Relaxed structures: P-1 In4Sn3O12(001) on I-42d CuGaS2(110)

2 cells of In4Sn3O12(001) on 2 of CuGaS2(110), with [010] along [1-11]; the film is strained by +3.1% and −0.4% in the plane and −1.4% along its normal. The learned potential PET-MAD placed the film on the substrate, for up to three pairs of terminations. DFT then relaxed up to 6 Å on each side of the interface, with the rest of the substrate held and the rest of the film rigid, and the same atoms of each slab alone.

The interface (24 Cu, 24 Ga, 32 In, 96 O, 48 S and 24 Sn atoms), relaxed in r2SCAN+rVV10:
248
Lattice="6.4373 0 0 2.3081 12.1945 0 0 0 60.48" pbc="T T F"
S 3.248 2.337 7.108
S 7.621 8.434 7.108
S 5.389 5.406 7.432
S 3.324 11.504 7.432
Ga 2.928 0.373 7.953
Cu 5.068 3.237 7.961
Ga 7.301 6.471 7.953
Cu 3.003 9.334 7.961
Cu 2.353 2.87 9.129
Cu 6.726 8.968 9.129
S 6.526 2.283 9.34
S 2.195 5.25 9.307
Ga 4.312 6.092 9.305
S 4.461 8.38 9.34
S 6.568 11.347 9.307
Ga 8.684 12.189 9.305
S 3.263 2.287 11.174
Ga 5.424 3.061 11.184
S 5.42 5.346 11.191
Cu 7.58 6.093 11.169
S 7.636 8.384 11.174
Ga 3.359 9.158 11.184
S 3.355 11.443 11.191
Cu 5.516 12.19 11.169
Cu 0 0 13.06
S 6.467 2.285 13.061
Ga 2.186 3.049 13.06
S 2.218 5.337 13.058
Cu 4.373 6.097 13.06
S 4.402 8.382 13.061
Ga 6.559 9.146 13.06
S 6.59 11.434 13.058
Ga 3.219 0 14.935
S 3.25 2.288 14.937
Cu 5.405 3.049 14.935
S 5.434 5.334 14.934
Ga 1.154 6.097 14.935
S 7.623 8.385 14.937
Cu 3.34 9.146 14.935
S 3.37 11.431 14.934
Ga 0 0 16.811
S 6.469 2.288 16.81
Cu 2.186 3.049 16.811
S 2.216 5.334 16.813
Ga 4.373 6.097 16.811
S 4.404 8.385 16.81
Cu 6.559 9.146 16.811
S 6.588 11.431 16.813
Cu 3.219 0 18.687
S 3.248 2.285 18.685
Ga 5.405 3.049 18.687
S 5.436 5.337 18.689
Cu 1.154 6.097 18.687
S 7.621 8.382 18.685
Ga 3.34 9.146 18.687
S 3.372 11.434 18.689
Cu 0 0 20.563
S 6.467 2.285 20.564
Ga 2.186 3.049 20.563
S 2.218 5.337 20.561
Cu 4.373 6.097 20.563
S 4.402 8.382 20.564
Ga 6.559 9.146 20.563
S 6.59 11.434 20.561
Ga 3.219 0 22.439
S 3.25 2.288 22.44
Cu 5.405 3.049 22.439
S 5.434 5.334 22.437
Ga 1.154 6.097 22.439
S 7.623 8.385 22.44
Cu 3.34 9.146 22.439
S 3.37 11.431 22.437
Ga 0.019 0.034 24.296
S 6.45 2.317 24.3
Cu 2.167 3.051 24.294
S 2.204 5.327 24.32
Ga 4.364 6.106 24.323
S 4.401 8.39 24.299
Cu 6.565 9.13 24.336
S 6.618 11.418 24.327
S 3.215 2.249 26.134
S 3.448 11.436 26.144
Ga 5.338 3.073 26.17
S 7.617 8.304 26.186
Ga 3.319 9.126 26.181
S 5.364 5.367 26.253
Cu 1.168 5.987 26.257
Cu 5.698 12.161 26.328
Cu 5.938 0.108 27.407
Cu 4.055 6.175 27.94
S 6.346 2.288 28.031
Ga 2.196 2.779 28.141
S 4.311 8.473 28.072
Ga 6.568 8.964 28.115
S 2.06 5.125 28.176
S 6.497 11.248 28.313
O 3.168 1.716 29.231
O 7.325 8.105 29.57
In 6.889 6.031 29.93
O 4.774 6.183 29.865
In 5.852 0.031 29.994
O 0.813 1.401 30.591
Sn 2.799 1.639 31.182
O 5.019 9.384 31.215
Sn 4.35 7.493 31.289
O 3.87 3.38 31.358
O 7.269 4.62 31.375
O 8.446 10.723 31.358
In 7.213 9.011 31.503
O 4.802 0.938 31.637
In 6.01 2.892 31.563
O 6.304 7.103 31.964
O 2.759 8.327 32.354
In 3.739 10.455 32.582
O 1.65 2.503 32.695
In 2.619 4.419 32.703
O 5.012 12.159 32.664
O 4.005 6.061 32.813
O 5.64 3.784 33.412
O 6.733 9.926 33.352
Sn 7.032 11.938 33.357
Sn 5.965 5.791 33.52
O 2.547 11.941 33.941
O 1.484 5.857 33.997
In 3.053 7.523 34.34
In 1.865 1.359 34.353
O 4.137 1.273 34.567
O 5.327 7.374 34.664
O 4.08 9.743 34.656
O 3.022 3.752 34.789
Sn 4.91 3.097 35.176
Sn 6.069 9.212 35.164
O 6.838 2.408 35.595
O 5.791 4.919 35.638
O 7.992 8.505 35.595
O 6.945 11.016 35.638
In 1.539 4.853 35.91
In 2.693 10.95 35.91
O 1.973 0.363 36.231
O 3.128 6.46 36.231
In 3.968 0.318 36.975
In 5.122 6.415 36.975
O 4.48 2.431 37.052
O 5.634 8.529 37.052
Sn 0.87 1.702 37.497
Sn 2.024 7.799 37.497
O 6.072 0.073 37.616
O 1.845 3.604 37.589
O 7.226 6.17 37.616
O 2.999 9.701 37.589
O 2.635 1.344 38.612
O 4.846 4.873 38.589
O 3.789 7.441 38.612
O 6 10.97 38.589
Sn 3.607 3.245 38.708
Sn 4.761 9.343 38.708
O 6.437 2.518 39.153
In 6.95 4.631 39.229
O 7.591 8.615 39.153
In 8.104 10.729 39.229
O 2.506 4.584 39.98
O 3.66 10.681 39.98
In 2.94 0.095 40.292
In 4.094 6.192 40.292
O 5.128 0.029 40.566
O 4.077 2.545 40.613
O 6.282 6.127 40.566
O 5.231 8.642 40.613
Sn 5.99 1.83 41.048
Sn 7.144 7.927 41.048
O 1.512 1.243 41.427
O 2.666 7.34 41.427
O 6.735 3.67 41.651
O 7.889 9.767 41.651
In 2.537 3.533 41.852
In 3.691 9.63 41.852
O 4.177 5.129 42.175
O 5.331 11.227 42.175
O 5.542 1.087 42.915
Sn 6.084 5.163 42.945
O 6.696 7.184 42.915
Sn 7.238 11.26 42.945
In 1.832 0.502 43.449
In 2.986 6.599 43.449
O 2.794 2.476 43.612
O 1.687 4.914 43.587
O 3.948 8.573 43.612
O 2.841 11.011 43.587
O 3.731 0.026 44.505
O 5.989 3.688 44.524
O 4.885 6.124 44.505
O 7.144 9.785 44.524
In 4.693 1.998 44.661
In 5.847 8.095 44.661
O 0.99 1.416 45.195
Sn 1.591 3.44 45.168
O 2.143 7.513 45.195
Sn 2.745 9.537 45.168
O 3.501 3.468 45.93
O 4.656 9.566 45.93
In 5.139 5.064 46.261
In 6.293 11.161 46.261
O 0.942 4.936 46.462
O 2.096 11.033 46.462
O 5.018 1.258 46.683
O 6.172 7.355 46.683
Sn 0.538 0.676 47.062
Sn 1.692 6.773 47.062
O 1.405 2.474 47.544
O 3.605 6.059 47.5
O 2.559 8.571 47.544
O 4.76 12.157 47.5
In 3.59 2.407 47.816
In 4.744 8.505 47.816
O 5.179 4.007 48.131
O 6.333 10.104 48.131
In 7.176 3.969 48.892
In 8.33 10.066 48.892
O 1.233 6.079 48.966
O 2.387 12.177 48.966
Sn 4.125 5.372 49.365
Sn 5.279 11.469 49.365
O 3.906 1.163 49.469
O 5.06 7.261 49.469
O 2.852 3.771 49.567
O 4.006 9.869 49.567
O 0.502 2.413 50.441
O 1.657 8.51 50.441
O 5.842 5.011 50.534
O 6.996 11.108 50.534
Sn 5.671 0.813 50.68
Sn 6.825 6.91 50.68
O 2.124 0.082 51.039
O 3.279 6.179 51.039
In 2.606 2.171 51.079
In 3.76 8.268 51.079
O 4.604 2.168 51.823
O 5.758 8.265 51.823
In 5.97 3.765 52.225
In 7.124 9.862 52.225
O 7.434 6.066 52.502
O 8.588 12.163 52.502
O 1.66 3.381 52.621
Sn 2.707 5.096 52.639
O 2.814 9.478 52.621
Sn 3.861 11.193 52.639
O 4.448 4.705 53.369
O 5.602 10.802 53.369

The strained slab of P-1 In4Sn3O12(001) alone (32 In, 96 O and 24 Sn atoms), relaxed in r2SCAN+rVV10:
152
Lattice="6.4373 0 0 2.3081 12.1945 0 0 0 38.4" pbc="T T F"
O 3.787 0.491 7.347
O 4.941 6.588 7.347
In 5.709 0.148 7.916
O 0.865 1.5 7.945
In 6.863 6.245 7.916
O 2.02 7.597 7.944
Sn 2.806 1.481 8.76
O 3.85 3.229 8.847
Sn 3.96 7.578 8.76
O 5.005 9.327 8.847
O 0.941 4.546 8.881
O 2.095 10.643 8.881
In 6.099 2.899 9.266
In 7.253 8.996 9.266
O 5.123 1.062 9.754
O 6.278 7.16 9.754
O 1.645 2.439 10.3
In 2.664 4.351 10.287
O 3.912 6.089 10.344
O 2.799 8.537 10.3
In 3.819 10.447 10.287
O 5.066 12.186 10.344
O 5.542 3.876 11.046
O 6.696 9.973 11.046
Sn 5.884 5.869 11.226
Sn 7.038 11.967 11.226
O 1.434 5.817 11.678
O 2.588 11.914 11.678
In 1.839 1.361 12.03
In 2.993 7.458 12.03
O 4.086 1.283 12.404
O 3.008 3.773 12.43
O 5.24 7.38 12.405
O 4.162 9.871 12.431
Sn 4.892 3.129 12.863
Sn 6.047 9.226 12.863
O 6.824 2.428 13.296
O 5.777 4.939 13.34
O 7.978 8.525 13.296
O 6.931 11.036 13.34
In 1.525 4.873 13.612
In 2.679 10.97 13.612
O 1.96 0.383 13.933
O 3.114 6.48 13.933
In 3.954 0.338 14.676
In 5.109 6.435 14.676
O 4.466 2.451 14.753
O 5.62 8.549 14.753
Sn 0.856 1.722 15.198
Sn 2.01 7.819 15.198
O 6.058 0.093 15.317
O 1.831 3.624 15.29
O 7.212 6.191 15.317
O 2.985 9.721 15.29
O 2.621 1.364 16.313
O 4.832 4.893 16.291
O 3.775 7.461 16.313
O 5.986 10.991 16.291
Sn 3.593 3.266 16.409
Sn 4.747 9.363 16.409
O 6.423 2.538 16.854
In 6.936 4.651 16.93
O 7.577 8.635 16.854
In 8.09 10.749 16.93
O 2.493 4.604 17.681
O 3.647 10.701 17.681
In 2.926 0.115 17.993
In 4.08 6.213 17.993
O 5.114 0.05 18.267
O 4.063 2.565 18.314
O 6.268 6.147 18.267
O 5.217 8.662 18.314
Sn 5.976 1.85 18.749
Sn 7.13 7.947 18.749
O 1.498 1.263 19.128
O 2.652 7.36 19.128
O 6.721 3.69 19.352
O 7.875 9.787 19.352
In 2.523 3.553 19.553
In 3.678 9.65 19.553
O 4.163 5.149 19.877
O 5.317 11.247 19.877
O 5.528 1.107 20.616
Sn 6.07 5.183 20.646
O 6.682 7.204 20.616
Sn 7.224 11.28 20.646
In 1.818 0.522 21.15
In 2.972 6.619 21.15
O 2.78 2.496 21.313
O 1.673 4.934 21.288
O 3.934 8.593 21.313
O 2.827 11.031 21.288
O 3.717 0.046 22.206
O 5.976 3.708 22.226
O 4.871 6.144 22.206
O 7.13 9.805 22.226
In 4.679 2.018 22.362
In 5.833 8.116 22.362
O 0.976 1.436 22.896
Sn 1.577 3.46 22.869
O 2.13 7.534 22.896
Sn 2.731 9.557 22.869
O 3.488 3.489 23.631
O 4.642 9.586 23.631
In 5.125 5.084 23.963
In 6.279 11.181 23.963
O 7.366 4.956 24.163
O 8.52 11.053 24.163
O 5.004 1.278 24.384
O 6.158 7.375 24.384
Sn 0.525 0.696 24.763
Sn 1.679 6.793 24.763
O 1.391 2.494 25.245
O 3.591 6.08 25.201
O 2.545 8.591 25.245
O 4.746 12.177 25.201
In 3.576 2.427 25.517
In 4.73 8.525 25.517
O 5.165 4.027 25.832
O 6.319 10.124 25.832
In 7.162 3.989 26.593
In 8.316 10.086 26.593
O 0.065 0.002 26.667
O 1.219 6.099 26.667
Sn 4.111 5.392 27.067
Sn 5.266 11.489 27.067
O 3.892 1.183 27.17
O 5.046 7.281 27.17
O 2.838 3.792 27.268
O 3.992 9.889 27.268
O 0.489 2.433 28.143
O 1.643 8.53 28.143
O 5.828 5.031 28.235
O 6.982 11.128 28.235
Sn 5.657 0.833 28.381
Sn 6.811 6.931 28.381
O 2.111 0.102 28.74
O 3.265 6.199 28.74
In 2.592 2.191 28.78
In 3.746 8.288 28.78
O 4.59 2.188 29.524
O 5.744 8.286 29.524
In 5.956 3.785 29.926
In 7.11 9.882 29.926
O 7.42 6.086 30.203
O 8.575 12.183 30.203
O 1.646 3.401 30.322
Sn 2.693 5.116 30.34
O 2.8 9.498 30.322
Sn 3.847 11.213 30.34
O 4.434 4.725 31.07
O 5.588 10.822 31.07
